Relaxed structures: Fm-3m Th(100) on I41md NbAs(001)

5 cells of Th(100) on 5 of NbAs(001), with [03-1] along [2-10]; the film is strained by −2.7% and −2.7% in the plane and +6.0% along its normal. The learned potential PET-MAD placed the film on the substrate, for up to three pairs of terminations. DFT then relaxed up to 6 Å on each side of the interface, with the rest of the substrate held and the rest of the film rigid, and the same atoms of each slab alone.

The interface (As20Nb20Th25), relaxed in r2SCAN+rVV10:
65
Lattice="3.4535 6.9071 0 -6.9071 3.4535 0 0 0 35.84" pbc="T T F"
As -1.729 1.72 6.721
As -5.183 5.173 6.721
As -1.729 5.173 6.721
As 1.724 5.173 6.721
As -1.729 8.627 6.721
Nb -3.453 3.447 7.645
Nb 0 3.447 7.645
Nb -3.453 6.901 7.645
Nb 0 6.901 7.645
Nb -3.453 10.354 7.645
As 0.001 1.72 9.645
As -3.453 5.173 9.645
As 0.001 5.173 9.645
As -3.453 8.627 9.645
As 0.001 8.627 9.645
Nb -5.179 3.448 10.617
Nb -1.725 3.448 10.617
Nb -5.179 6.902 10.617
Nb -1.725 6.902 10.617
Nb 1.728 6.902 10.617
As -3.454 3.444 12.579
As -0.002 3.447 12.576
As -3.453 6.897 12.576
As 0.001 6.899 12.577
As -3.451 10.35 12.576
Nb -1.724 1.718 13.548
Nb -5.183 5.173 13.546
Nb -1.728 5.174 13.552
Nb 1.727 5.17 13.55
Nb -1.724 8.619 13.553
As -5.171 3.447 15.509
As -1.741 3.447 15.517
As -5.178 6.898 15.505
As -1.73 6.891 15.527
As 1.719 6.892 15.502
Nb -0.003 1.717 16.4
Nb -0.013 5.172 16.44
Nb -3.445 8.621 16.429
Nb -0.01 8.619 16.444
Nb -3.451 5.178 16.455
Th -1.851 3.119 18.706
Th 1.522 3.59 18.678
Th -5.129 3.756 18.693
Th 1.942 6.726 18.651
Th -1.692 6.951 18.728
Th 0.169 1.871 21.741
Th -4.631 2.586 21.748
Th -1.898 4.661 21.765
Th 0.873 6.702 21.774
Th -3.959 7.447 21.793
Th -2.224 2.239 24.294
Th 0.539 4.311 24.294
Th -4.296 5.002 24.294
Th -1.533 7.074 24.294
Th -3.605 9.837 24.294
Th 0.195 1.895 26.926
Th -4.64 2.586 26.926
Th -1.877 4.658 26.926
Th 0.886 6.73 26.926
Th -3.949 7.421 26.926
Th -2.234 2.247 29.38
Th 0.529 4.319 29.38
Th -4.306 5.01 29.38
Th -1.543 7.082 29.38
Th -3.615 9.845 29.38

The strained slab of Fm-3m Th(100) alone (Th25), relaxed in r2SCAN+rVV10:
25
Lattice="3.4535 6.9071 0 -6.9071 3.4535 0 0 0 24" pbc="T T F"
Th -2.295 2.148 6.904
Th 0.46 4.223 6.908
Th -4.377 4.922 6.906
Th -1.607 6.988 6.902
Th -3.677 9.755 6.905
Th 0.117 1.809 9.385
Th -4.716 2.497 9.377
Th -1.957 4.572 9.38
Th 0.809 6.638 9.38
Th -4.026 7.335 9.381
Th -2.301 2.147 12.008
Th 0.462 4.219 12.008
Th -4.373 4.91 12.008
Th -1.61 6.982 12.008
Th -3.682 9.745 12.008
Th 0.118 1.802 14.64
Th -4.717 2.493 14.64
Th -1.954 4.565 14.64
Th 0.809 6.637 14.64
Th -4.026 7.328 14.64
Th -2.311 2.154 17.093
Th 0.452 4.226 17.093
Th -4.383 4.917 17.093
Th -1.62 6.989 17.093
Th -3.692 9.752 17.093
